Relaxed point defects in HgSn6Ca21Te28 (R-3)

Each is one defect in a periodic cell, named by the atoms that it adds and removes. Nearby atoms may have rearranged, and its site needn't be the most stable one. Unless it was free, the lattice is the bulk crystal's, which may come from another functional.

One Ca vacancy (Ca41Hg2Sn12Te56), relaxed in r2SCAN:
111
Lattice="11.919 0 0 -5.9595 10.3222 0 23.838 -13.7629 29.622" pbc="T T T"
Sn 7.675 1.471 0.01
Sn 3.398 2.932 0.01
Sn -0.849 4.41 0.009
Sn 6.797 5.904 0.005
Sn 2.564 7.376 0.004
Sn -1.713 8.841 0.012
Hg 11.934 0.008 0.059
Te 9.404 -0.484 1.826
Te 0.845 2.433 1.838
Te 7.636 8.377 1.828
Te 5.115 0.977 1.868
Te 8.515 3.938 1.867
Te 4.249 5.399 1.864
Te 0 6.882 1.867
Ca 6.831 -0.976 3.743
Ca 2.554 0.496 3.746
Ca 5.966 3.448 3.749
Ca 1.699 4.909 3.748
Ca 9.365 6.402 3.746
Ca 5.105 7.867 3.747
Ca 10.221 1.973 3.754
Te 4.265 -1.46 5.543
Te 11.924 -0.002 5.555
Te 7.661 1.489 5.555
Te 3.419 2.956 5.554
Te 11.079 4.438 5.556
Te 6.814 5.919 5.554
Te 2.55 7.374 5.555
Ca 9.352 -0.481 7.419
Ca 12.788 2.454 7.418
Ca 8.53 3.959 7.417
Ca 4.267 5.423 7.398
Ca 17.851 -3.389 7.467
Ca 13.677 -1.938 7.467
Ca 5.099 0.963 7.461
Te 15.317 -3.95 9.221
Te 11.086 -2.446 9.243
Te 6.837 -0.936 9.237
Te 14.472 0.541 9.247
Te 13.642 4.94 9.235
Te 10.229 1.974 9.258
Te 5.957 3.461 9.259
Ca 12.827 -4.401 11.036
Ca 8.474 -2.881 10.998
Ca 11.99 0.017 11.022
Ca 7.654 1.47 11.032
Ca 15.323 2.934 11.041
Ca 11.065 4.486 11.01
Te 10.152 -4.805 12.898
Te 9.378 -0.461 12.942
Te 8.609 3.959 12.927
Te 17.901 -3.431 12.971
Te 13.577 -1.98 12.979
Te 12.793 2.497 12.957
Te 17.171 1.372 13.259
Sn 11.128 -2.425 14.642
Sn 19.545 -5.3 14.692
Sn 15.377 -3.921 14.662
Hg 11.906 -6.743 14.819
Sn 18.771 -0.953 14.848
Sn 10.189 2.002 14.812
Sn 14.486 0.576 14.871
Te 12.691 -4.598 16.534
Te 21.186 -7.415 16.731
Te 17.004 -5.915 16.665
Te 20.396 -2.986 16.692
Te 16.167 -1.474 16.679
Te 11.94 -0.056 16.678
Te 19.655 1.382 16.724
Ca 14.465 -6.444 18.519
Ca 22.094 -4.967 18.521
Ca 17.866 -3.465 18.539
Ca 13.615 -2 18.527
Ca 17.02 0.971 18.52
Ca 18.701 -7.892 18.553
Ca 21.293 -0.538 18.558
Te 16.163 -8.386 20.394
Te 23.826 -6.907 20.363
Te 19.561 -5.429 20.39
Te 15.299 -3.971 20.351
Te 22.992 -2.513 20.361
Te 18.715 -1.013 20.381
Te 14.462 0.446 20.375
Ca 25.527 -8.876 22.219
Ca 21.271 -7.405 22.215
Ca 17.017 -5.926 22.225
Ca 24.68 -4.456 22.222
Ca 20.422 -2.972 22.22
Ca 16.162 -1.506 22.218
Ca 23.833 -0.033 22.222
Te 27.236 -10.834 24.062
Te 22.977 -9.365 24.06
Te 18.728 -7.892 24.064
Te 26.384 -6.411 24.061
Te 22.123 -4.939 24.059
Te 17.867 -3.463 24.064
Te 25.529 -1.997 24.066
Ca 24.684 -11.323 25.906
Ca 20.437 -9.867 25.909
Ca 28.099 -8.359 25.907
Ca 23.831 -6.899 25.897
Ca 19.571 -5.428 25.906
Ca 27.239 -3.95 25.911
Ca 22.96 -2.477 25.908
Te 29.794 -10.337 27.749
Te 25.543 -8.855 27.746
Te 21.282 -7.393 27.747
Te 24.677 -4.432 27.748
Te 22.159 -11.836 27.79
Te 28.949 -5.886 27.781
Te 20.389 -2.971 27.788
